Relaxed structures: amorphous Hf82Al12Ba6 oxide

A learned potential made each cell by melting and quenching, and DFT then relaxed it at 0 K.

A cell of the glass, with its volume free (Al4Ba2Hf28O64), relaxed in r2SCAN+rVV10:
98
Lattice="10.7306 0 0 0 10.7306 0 0 0 10.7306" pbc="T T T"
O 0.415 8.545 0.043
O 6.485 3.317 0.229
O 10.527 4.957 0.314
Hf 7.261 6.787 0.407
O 2.33 10.373 0.398
O 4.124 2.37 0.549
Hf 4.931 4.5 0.477
O 5.45 10.22 0.53
O 1.93 6.458 0.573
O 0.726 1.491 0.695
Hf 2.603 8.319 0.719
Hf 5.916 1.494 1.017
Hf 10.651 6.828 1.352
Hf 0.207 10.243 1.398
Hf 10.385 3.171 1.522
O 1.745 3.619 1.454
Hf 2.626 1.627 1.587
O 6.319 5.405 1.827
O 6.5 7.838 1.994
O 3.833 5.036 2.146
O 8.732 6.467 2.141
O 4.027 8.301 2.085
O 7.072 0.46 2.317
O 9.401 9.275 2.317
O 1.159 8.387 2.373
Hf 5.684 9.63 2.492
O 4.286 0.505 2.628
O 9.924 1.221 2.647
O 5.887 2.936 2.668
O 8.878 3.656 2.676
Hf 4.802 6.624 2.947
O 1.59 0.387 3.001
O 0.664 5.871 3.04
O 3.048 2.519 3.408
Hf 7.257 4.376 3.354
Hf 8.596 10.678 3.545
Hf 2.369 4.557 3.598
Hf 8.098 7.356 3.827
O 0.618 3.412 3.889
O 7.221 9.179 3.931
O 3.062 6.578 4.025
O 6.273 6.308 4.265
Hf 1.237 7.488 4.308
Hf 3.258 0.003 4.39
Hf 0.363 1.455 4.415
Hf 4.893 2.662 4.404
O 4.837 9.401 4.507
O 8.52 5.449 4.709
O 9.901 7.703 4.716
O 2.03 9.245 4.919
O 10.119 10.544 5.045
O 7.336 0.603 5.062
O 6.74 3.348 5.11
O 3.875 4.191 5.074
Hf 10.101 4.452 5.294
O 9.538 2.481 5.451
O 4.498 1.116 5.578
O 1.21 5.415 5.606
O 1.794 0.969 5.75
Hf 6.413 9.631 5.917
O 7.769 8.128 6.074
Hf 7.761 1.94 6.498
O 0.782 7.791 6.541
Al 9.542 8.061 6.502
Hf 1.029 9.963 6.685
Ba 6.324 5.73 6.997
Al 1.708 6.329 7.09
O 9.595 4.594 7.199
O 3.414 6.621 7.267
O 6.915 0.174 7.466
O 2.745 9.443 7.525
O 5.454 8.737 7.593
O 9.935 9.533 7.588
Ba 3.425 2.485 7.748
O 6.586 3.063 7.724
Al 3.84 8.14 7.938
O 9.276 7.187 8.024
O 9.046 1.898 8.136
O 1.31 0.378 8.543
O 1.068 5.8 8.649
O 4.255 0.412 8.978
Hf 9.738 5.517 8.962
O 1.074 3.117 9.2
Hf 6.017 10.183 9.233
Al 2.771 10.256 9.248
Hf 10.581 1.532 9.413
Hf 7.675 2.944 9.42
O 7.878 5.003 9.514
Hf 9.403 8.814 9.488
O 3.642 4.417 9.655
O 3.484 8.534 9.656
O 7.409 8.665 9.903
O 6.936 1.095 9.994
Hf 1.805 4.681 10.255
O 5.567 6.208 10.296
O 9.769 10.6 10.393
O 9.255 7.021 10.489
O 9.329 2.701 10.624

A cell of the glass, with its volume free (Al4Ba2Hf28O64), relaxed in r2SCAN+rVV10:
98
Lattice="10.6565 0 0 0 10.6565 0 0 0 10.6565" pbc="T T T"
Al 3.375 7.217 0.219
O 2.65 4.378 0.334
O 6.298 0.538 0.381
Hf 6.92 2.477 0.618
O 4.897 6.305 0.579
O 3.718 10.535 0.682
O 1.145 0.688 0.878
O 8.593 1.307 0.913
Hf 1.369 2.73 0.891
O 9.337 9.598 1.49
Hf 4.28 4.264 1.583
Hf 7.033 6.004 1.613
O 7.829 3.94 1.722
O 0.537 4.971 1.76
O 2.683 7.588 1.829
Hf 1.443 9.426 1.832
O 5.463 2.537 2.207
O 2.924 2.584 2.301
O 10.65 2.56 2.342
O 6.977 7.91 2.26
Hf 4.27 0.823 2.438
O 8.89 6.215 2.368
O 0.276 7.937 2.633
Hf 9.511 0.821 2.663
Hf 9.517 4.254 2.758
O 5.652 5.209 2.752
Hf 8.846 8.23 2.948
Hf 1.43 6.252 2.982
O 3.065 5.048 3.094
O 2.891 10.052 3.182
O 0.48 10.508 3.335
O 5.685 10.606 3.399
Ba 4.726 7.915 3.676
O 8.775 2.202 3.943
O 8.396 10.157 3.856
Hf 2.474 3.31 4.244
Ba 6.466 3.485 4.475
O 0.846 4.595 4.493
O 3.606 1.56 4.631
O 8.9 4.602 4.605
Al 6.869 10.47 4.685
Hf 1.821 0.217 4.822
O 9.013 7.493 4.845
O 1.406 7.046 4.922
O 1.006 2.061 5.058
O 6.453 8.908 5.318
O 6.213 6.004 5.4
Hf 9.738 3.094 5.61
O 3.332 4.418 5.669
O 6.414 1.078 5.942
Hf 10.637 8.091 5.96
O 3.267 9.907 5.99
O 0.346 10.104 5.981
Hf 7.396 7.482 6.23
Hf 1.56 5.43 6.405
Hf 4.475 0.815 6.738
O 9.085 1.46 6.701
Hf 4.812 5.501 6.732
O 3.127 6.697 6.856
O 0.364 3.798 7.006
O 8.933 8.763 6.992
O 5.497 3.475 7.133
O 8.349 3.813 7.105
O 0.055 6.521 7.231
O 3.049 2.127 7.316
O 5.453 7.428 7.397
Hf 3.516 8.613 7.599
Hf 7.296 2.146 7.723
O 1.353 8.582 7.709
O 5.235 9.843 7.681
Hf 9.712 10.475 7.729
O 7.65 6.418 7.992
Hf 1.305 2.511 8.236
O 2.316 4.439 8.371
O 5.36 1.507 8.631
O 0.612 0.68 8.721
O 4.869 5.303 8.744
O 3.169 10.374 8.73
O 8.066 0.531 8.799
Hf 4.187 3.329 8.869
Hf 8.657 4.954 8.862
Hf 0.416 7.786 9.246
Hf 5.984 6.943 9.339
O 7.691 3.203 9.486
O 9.603 9.185 9.458
O 4.197 8.182 9.615
O 10.302 5.861 9.652
Hf 5.045 10.253 9.721
O 2.604 2.037 9.871
O 0.372 3.437 9.888
Al 1.343 5.032 9.87
O 2.012 6.663 9.928
Al 1.99 0.176 9.972
O 6.661 8.83 9.991
O 7.433 5.812 10.324
O 1.459 9.097 10.469
O 5.216 3.441 10.579
Hf 8.149 10.124 10.573

A cell of the glass, with its volume free (Al4Ba2Hf28O64), relaxed in r2SCAN+rVV10:
98
Lattice="10.6908 0 0 0 10.6908 0 0 0 10.6908" pbc="T T T"
Hf 0.955 3.369 0.186
O 10.185 4.815 0.443
O 2.807 2.57 0.478
O 0.476 7.493 0.613
Al 5.998 1.086 0.789
O 7.823 5.441 1.121
O 8.694 8.223 1.183
Hf 0.152 9.398 1.285
O 1.856 4.775 1.357
O 10.331 2.285 1.501
O 4.368 5.386 1.493
O 5.193 2.473 1.643
Al 4.999 8.971 1.615
O 7.617 1.679 1.746
O 5.931 7.473 1.667
Hf 8.716 3.674 1.78
Al 7.605 7.021 1.887
O 5.997 10.417 1.966
Hf 3.52 3.7 2.068
Hf 0.553 6.055 2.066
O 1.496 10.531 2.304
Al 7.767 0.08 2.714
O 3.652 8.631 2.678
O 9.549 10.398 2.761
O 10.015 4.747 3
O 0.378 8.185 3.099
Hf 0.372 1.295 3.268
O 1.789 2.776 3.362
O 7.435 4.023 3.368
Hf 6.078 2.483 3.463
O 8.202 6.793 3.615
O 1.68 5.721 3.737
O 7.364 9.258 3.733
O 4.5 3.691 3.859
Hf 2.218 9.317 3.872
Ba 4.53 6.353 4
Hf 9.267 8.563 4.143
O 7.526 1.068 4.193
O 5.024 1.104 4.402
Hf 0.703 4.171 4.521
O 9.986 2.388 4.572
O 1.221 0.202 4.806
Hf 7.985 5.179 4.981
Hf 5.973 10.102 4.967
O 3.932 9.664 5.067
O 9.312 10.153 5.51
O 9.904 5.074 5.615
O 1.839 8.648 5.746
Ba 3.155 1.738 5.837
O 6.144 5.39 5.813
O 10.222 7.903 5.759
Hf 8.645 1.361 6.018
O 7.57 3.203 5.979
O 5.762 8.309 6.11
O 1.477 3.72 6.288
O 3.395 6.515 6.312
O 6.816 0.336 6.471
O 8.157 6.675 6.544
Hf 0.313 9.743 6.597
Hf 3.69 8.447 6.733
O 10.611 1.19 6.949
Hf 6.067 3.871 7.185
Hf 10.07 6.385 7.151
O 4.013 3.826 7.294
Hf 6.59 7.218 7.658
Hf 0.417 2.986 7.822
O 1.243 6.421 7.874
O 4.626 9.983 7.967
Hf 3.127 5.538 8.053
O 8.323 1.312 8.188
O 9.773 4.43 8.194
O 2.307 9.022 8.167
O 5.647 2.199 8.282
O 4.706 6.999 8.348
O 10.319 8.912 8.326
O 7.338 9.053 8.328
Hf 6.334 0.273 8.427
O 7.021 5.074 8.353
O 2.689 1.293 8.503
O 1.895 3.879 9.037
O 9.574 6.825 9.216
Hf 3.85 2.727 9.317
Hf 1.199 7.784 9.428
Hf 3.272 10.251 9.54
O 0.055 2.062 9.593
O 4.506 4.695 9.618
Hf 8.42 5.224 9.82
O 7.061 7.024 9.833
Hf 8.624 8.576 9.774
O 2.802 6.668 9.921
Hf 8.899 1.401 10.079
O 4.698 0.926 10.229
O 7.142 0.299 10.298
O 8.189 3.26 10.464
O 1.604 9.59 10.504
Hf 4.776 6.564 10.568
O 4.432 8.797 10.643
O 9.632 10.232 10.573

A cell of the glass, with its volume free (Al4Ba2Hf28O64), relaxed in r2SCAN+rVV10:
98
Lattice="10.6635 0 0 0 10.6635 0 0 0 10.6635" pbc="T T T"
O 3.725 2.338 0.016
O 7.427 5.758 0.117
Hf 8.068 9.033 0.281
Hf 3.103 0.407 0.526
Al 5.756 6.44 0.454
Hf 10.284 2.994 0.694
O 1.68 9.589 0.819
O 1.044 1.458 0.954
O 4.542 9.893 1.001
Al 7.149 1.65 1.161
O 7.497 3.503 1.165
O 10.198 4.981 1.222
O 6.74 7.76 1.337
O 9.721 9.876 1.295
O 8.975 1.566 1.42
Hf 2.557 3.16 1.487
O 9.141 7.406 1.536
O 7.175 10.452 1.588
O 4.395 7.144 1.654
Hf 0.436 8.492 2.05
O 1.529 6.562 2.17
O 3.217 1.353 2.342
O 3.526 4.603 2.271
Hf 5.505 8.962 2.385
O 6.092 2.101 2.568
O 0.802 3.39 2.582
Al 3.25 6.253 2.662
Hf 8.741 0.177 3.026
Hf 7.335 3.738 3.189
Hf 0.235 5.258 3.245
O 6.393 5.623 3.237
Hf 8.05 6.959 3.223
Al 4.663 1.447 3.326
O 8.897 5.038 3.496
O 7.494 8.883 3.588
O 1.94 8.598 3.698
O 10.427 9.977 3.691
O 8.654 2.198 3.806
O 10.166 7.298 3.821
O 5.217 10.531 3.783
O 3.526 6.38 4.384
O 5.189 8.127 4.367
O 3.977 2.365 4.612
Ba 1.325 1.94 4.843
O 8.043 0.066 5.015
O 0.967 4.774 5.036
O 6.667 3.399 5.13
Hf 5.445 6.077 5.05
Hf 3.179 8.277 5.234
Hf 0.272 8.665 5.193
O 7.421 6.708 5.396
Hf 6.285 9.704 5.368
Hf 7.991 1.92 5.74
O 1.739 9.933 5.916
O 4.674 4.684 6.225
O 1.619 7.304 6.177
Hf 4.857 2.675 6.32
O 6.142 1.052 6.398
O 9.875 1.891 6.369
O 4.301 9.596 6.361
O 9.61 8.02 6.593
O 9.584 4.875 6.912
O 5.024 7.1 6.891
Hf 1.095 5.387 6.98
O 3.094 1.839 7.099
Hf 8.289 6.345 7.161
O 6.844 9.404 7.269
O 1.072 3.46 7.734
Hf 2.707 10.481 7.678
O 7.767 2.367 7.873
Hf 9.781 3.031 8.009
O 6.935 5.158 8.067
O 2.837 5.172 8.22
Hf 4.862 5.436 8.213
Hf 5.149 8.712 8.336
O 4.861 3.297 8.359
O 0.767 9.902 8.397
Hf 6.653 0.558 8.524
Hf 10.202 8.372 8.523
O 4.723 0.18 8.593
O 0.203 6.381 8.562
O 3.161 8.775 8.646
Hf 2.806 2.952 8.926
O 8.416 7.391 8.997
O 2.152 0.918 9.373
O 9.108 9.966 9.423
O 5.121 7.112 9.546
O 10.187 1.856 9.581
O 9.114 4.146 9.691
O 6.553 9.524 9.741
Hf 6.937 3.88 9.851
O 6.692 1.777 10.153
Ba 2.419 6.876 10.236
Hf 0.222 0.1 10.264
O 5.189 4.85 10.323
O 1.566 3.794 10.476
Hf 9.384 6.095 10.481
O 0.021 7.912 10.5

A cell of the glass, with its volume free (Al4Ba2Hf28O64), relaxed in r2SCAN+rVV10:
98
Lattice="10.8357 0 0 0 10.8357 0 0 0 10.8357" pbc="T T T"
Hf 2.758 1.109 0.016
O 10.033 10.197 0.05
O 8.938 2.032 0.338
Hf 3.64 8.683 0.326
O 3.108 3.148 0.351
O 10.158 6.919 0.373
O 6.719 0.516 0.673
O 8.92 4.702 0.741
O 6.108 3.223 0.834
Hf 5.267 5.136 1.253
O 3.659 10.474 1.34
Hf 10.559 1.335 1.424
O 1.555 5.517 1.548
O 1.806 8.331 1.537
Hf 10.206 8.669 1.476
O 4.354 7.174 1.563
O 8.232 8.926 1.59
O 0.184 3.385 1.732
O 1.86 1.38 1.931
Hf 7.974 3.257 1.962
Hf 10.368 5.431 2.013
Hf 2.153 3.57 2.082
O 3.743 4.804 2.535
O 6.758 5.114 2.545
O 0.159 10.316 2.481
Hf 2.166 10.173 2.701
Hf 2.746 6.668 2.837
O 9.221 1.735 2.868
O 9.973 7.391 3.035
O 9.118 4.54 3.316
Ba 6.309 8.767 3.358
O 3.223 8.618 3.648
O 7.198 2.871 3.852
O 0.926 5.947 3.963
O 1.893 3.243 4.143
O 2.409 0.274 4.453
Hf 7.379 4.962 4.514
O 7.641 0.028 4.722
O 3.291 6.046 4.741
Hf 8.627 1.73 4.814
O 6.162 6.627 4.776
Al 1.573 1.733 5.009
Hf 10.485 7.313 5.012
O 5.042 10.143 5.104
O 10.735 1.039 5.341
O 1.166 8.739 5.343
O 8.856 6.14 5.548
Hf 1.797 4.86 5.57
Hf 3.277 9.346 5.564
O 5.914 4.345 5.927
O 8.366 3.628 5.98
Hf 4.79 6.027 6.113
O 9.576 8.894 6.106
O 0.243 3.699 6.364
Hf 6.48 10.728 6.386
O 0.476 6.164 6.506
Hf 0.291 10.188 6.509
O 2.283 2.144 6.568
O 5.351 1.663 6.719
O 4.042 7.903 6.677
O 7.948 1.352 6.899
Hf 9.541 4.913 7.067
O 2.302 10.415 7.067
O 3.122 4.985 7.16
O 6.972 8.875 7.17
Hf 6.753 3.074 7.307
Hf 3.74 1.023 7.711
O 4.871 10.214 7.764
Hf 0.763 2.655 8.032
O 5.657 6.456 7.96
Hf 8.783 8.561 8.025
O 10.699 0.756 8.145
O 9.516 6.577 8.339
Hf 5.205 8.356 8.415
O 10.779 9.183 8.389
O 9.665 3.228 8.471
O 5.146 3.713 8.522
O 7.619 4.793 8.464
O 2.555 2.097 8.947
O 1.26 4.353 9.021
Ba 1.256 6.955 8.956
O 8.249 10.384 8.986
Hf 8.892 1.528 9.233
O 7.028 2.134 9.195
Hf 3.245 4.07 9.202
Al 5.896 5.222 9.164
O 3.496 7.936 9.371
Al 0.43 10.506 9.594
O 7.911 7.925 9.743
O 4.54 1.127 9.82
Hf 8.531 6.005 10.092
O 2.089 10.104 10.127
O 4.275 5.384 10.219
O 0.661 1.403 10.38
O 5.563 9.013 10.415
Al 5.987 1.797 10.589
O 6.629 5.853 10.657
Hf 7.459 9.716 10.784

A cell of the glass, with its volume free (Al4Ba2Hf28O64), relaxed in r2SCAN+rVV10:
98
Lattice="10.8697 0 0 0 10.8697 0 0 0 10.8697" pbc="T T T"
Hf 7.003 0.266 0.023
O 3.18 8.477 0.331
Hf 5.958 5.571 0.431
O 5.006 10.493 0.358
O 8.4 1.828 0.5
O 7.729 4.327 0.519
Hf 1.503 9.635 0.502
O 2.934 1.64 0.675
O 3.928 5.306 0.695
Hf 2.469 6.695 1.058
O 10.738 10.67 1.184
O 0.275 2.35 1.285
O 6.074 1.662 1.443
O 0.773 7.908 1.404
O 6.171 7.201 1.537
O 7.695 9.945 1.515
Hf 2.106 3.16 1.778
Hf 4.238 0.75 1.851
Hf 7.392 3.006 2.042
O 2.531 10.267 2.224
O 6.078 4.725 2.349
O 1.789 5.181 2.46
O 9.074 7.631 2.507
O 3.522 7.403 2.751
Al 10.689 8.141 2.833
Hf 10.718 1.002 2.879
O 3.918 2.549 2.978
O 9.061 2.174 3.07
Hf 8.044 9.19 3.283
Hf 5.579 6.544 3.366
O 10.211 9.811 3.408
O 1.398 2.084 3.529
O 4.696 10.554 3.545
Hf 3.137 9.28 3.974
O 6.799 2.967 4.145
O 1.023 7.875 4.117
O 4.185 5.143 4.247
Hf 2.346 6.143 4.203
O 7.524 0.114 4.313
O 6.403 8.45 4.273
Hf 4.777 3.269 4.659
O 7.01 6.044 4.682
O 1.698 10.481 4.82
O 10.361 0.89 4.995
Hf 8.413 1.795 5
O 3.571 7.498 5.065
O 9.119 8.44 5.179
Hf 5.713 10.621 5.341
Hf 10.861 9.457 5.436
Hf 1.46 1.533 5.577
O 2.966 2.993 5.645
Al 7.355 4.73 5.781
O 8.728 3.659 5.855
O 1.487 5.573 5.873
O 4.031 9.719 5.871
O 5.504 1.609 6.09
Hf 7.495 7.794 6.232
O 0.419 3.082 6.436
Al 1.908 4.072 6.593
O 5.806 4.176 6.559
O 6.912 9.789 6.66
O 1.515 8.529 6.769
O 8.615 1.292 7.001
Hf 3.607 7.946 6.992
O 7.705 5.921 7.077
O 5.627 7.622 7.163
O 10.406 10.171 7.272
O 1.936 0.937 7.462
Hf 9.608 3.025 7.695
O 3.695 6.017 7.693
O 8.615 8.317 7.881
Hf 5.812 2.439 8.069
Hf 5.888 5.832 8.104
Ba 10.862 6.707 8.063
Hf 8.281 10.334 8.052
O 2.248 3.838 8.246
Hf 1.354 9.99 8.237
O 7.657 3.354 8.546
O 3.431 9.271 8.577
O 6.747 0.884 8.9
O 4.147 1.879 8.919
O 10.798 2.097 9.036
O 9.799 4.621 8.967
O 5.245 4.268 9.33
Hf 2.284 2.073 9.415
Hf 3.246 5.071 9.521
Al 8.23 4.533 9.712
O 7.296 6.037 9.674
O 0.575 8.82 9.668
O 6.744 9.334 9.712
O 4.939 6.844 9.794
O 8.988 10.637 9.919
O 1.452 0.28 9.993
O 1.87 6.373 10.046
Hf 4.803 8.862 10.002
Hf 10.172 1.226 10.695
O 2.115 3.717 10.669
Ba 8.794 8.062 10.772
